Relaxed point defects in SiB3 (Imma)

Each is one defect in a periodic cell, named by the atoms that it adds and removes. Nearby atoms may have rearranged, and its site needn't be the most stable one. Unless it was free, the lattice is the bulk crystal's, which may come from another functional.

One Si vacancy (B96Si31), relaxed in r2SCAN:
127
Lattice="8.3634 0 6.2053 -16.7267 0 0 0 -12.5546 0" pbc="T T T"
Si -8.363 -10.589 0.015
Si 0 -8.417 0.035
Si -8.363 -8.204 0.019
B -13.469 -4.877 0.013
B -11.611 -4.866 0.011
B -5.115 -4.866 0.011
B -3.258 -4.877 0.013
B -13.472 -1.414 0.023
B -11.623 -1.412 0.022
B -5.103 -1.412 0.022
B -3.255 -1.414 0.023
Si -14.473 -3.147 0.395
Si -10.611 -3.138 0.39
Si -6.115 -3.138 0.39
Si -2.254 -3.147 0.395
B -14.006 -12.529 0.955
B -11.093 -12.527 0.963
B -5.634 -12.527 0.963
B -2.721 -12.529 0.955
B -13.997 -6.317 0.954
B -11.07 -6.297 0.961
B -5.657 -6.297 0.961
B -2.729 -6.317 0.954
B -12.554 -11.615 1.396
B -4.173 -11.615 1.396
B -12.529 -7.214 1.375
B -4.198 -7.214 1.375
B -12.539 -5.414 1.412
B -4.188 -5.414 1.412
B -12.547 -0.867 1.426
B -4.179 -0.867 1.426
B -8.363 -11.606 1.718
B 0 -7.253 1.683
B -8.363 -7.224 1.731
B -8.363 -5.42 1.694
B 0 -5.439 1.677
B -8.363 -0.85 1.686
B 0 -0.908 1.675
B 0 -11.77 1.888
B -9.832 -12.532 2.132
B -6.894 -12.532 2.132
B -1.479 -12.549 2.138
B 1.479 -12.549 2.138
B -9.825 -6.309 2.148
B -6.902 -6.309 2.148
B -1.463 -6.32 2.123
B 1.463 -6.32 2.123
Si -10.303 -3.162 2.699
Si -6.424 -3.162 2.699
Si -1.941 -3.156 2.705
Si 1.941 -3.156 2.705
B -9.311 -11.121 3.127
B -7.416 -11.121 3.127
B -0.946 -11.124 3.125
B 0.946 -11.124 3.125
Si -12.528 -10.602 3.098
Si -4.199 -10.602 3.098
Si -12.527 -8.212 3.077
Si -4.2 -8.212 3.077
B -9.285 -7.701 3.139
B -7.441 -7.701 3.139
B -0.92 -7.693 3.114
B 0.92 -7.693 3.114
B -9.29 -4.882 3.097
B -7.437 -4.882 3.097
B -0.926 -4.879 3.072
B 0.926 -4.879 3.072
Si -4.183 -4.35 3.116
Si 4.183 -4.35 3.116
Si -4.187 -1.945 3.122
Si 4.187 -1.945 3.122
B -9.3 -1.437 3.066
B -7.427 -1.437 3.066
B -0.936 -1.432 3.096
B 0.936 -1.432 3.096
Si -1.946 -9.404 3.496
Si 1.946 -9.404 3.496
Si -10.292 -9.406 3.603
Si -6.434 -9.406 3.603
B -9.824 -6.278 4.083
B -6.903 -6.278 4.083
B -1.46 -6.259 4.059
B 1.46 -6.259 4.059
B -9.845 -0.05 4.068
B -6.882 -0.05 4.068
B -1.471 -0.023 4.076
B 1.471 -0.023 4.076
B -8.363 -11.863 4.321
B 0 -11.682 4.526
B 0 -7.144 4.519
B -8.363 -5.37 4.496
B 0 -5.343 4.48
B -8.363 -0.999 4.487
B 0 -0.921 4.483
B -8.363 -7.184 4.572
B -4.197 -11.677 4.796
B 4.197 -11.677 4.796
B -4.163 -7.144 4.779
B 4.163 -7.144 4.779
B -4.177 -5.348 4.815
B 4.177 -5.348 4.815
B -4.189 -0.929 4.822
B 4.189 -0.929 4.822
B -5.635 -6.276 5.244
B -2.708 -6.251 5.234
B 2.708 -6.251 5.234
B 5.635 -6.276 5.244
B -2.733 -0.014 5.247
B 2.733 -0.014 5.247
B -5.648 -0.013 5.268
B 5.648 -0.013 5.268
Si -2.249 -9.421 5.81
Si 2.249 -9.421 5.81
Si -6.181 -9.384 5.922
Si 6.181 -9.384 5.922
B -5.134 -11.108 6.202
B -3.274 -11.134 6.194
B 3.274 -11.134 6.194
B 5.134 -11.108 6.202
B -5.074 -7.721 6.173
B -3.239 -7.683 6.178
B 3.239 -7.683 6.178
B 5.074 -7.721 6.173
Si -8.363 -4.382 6.191
Si 0 -4.346 6.191
Si -8.363 -1.997 6.192
Si 0 -1.936 6.19
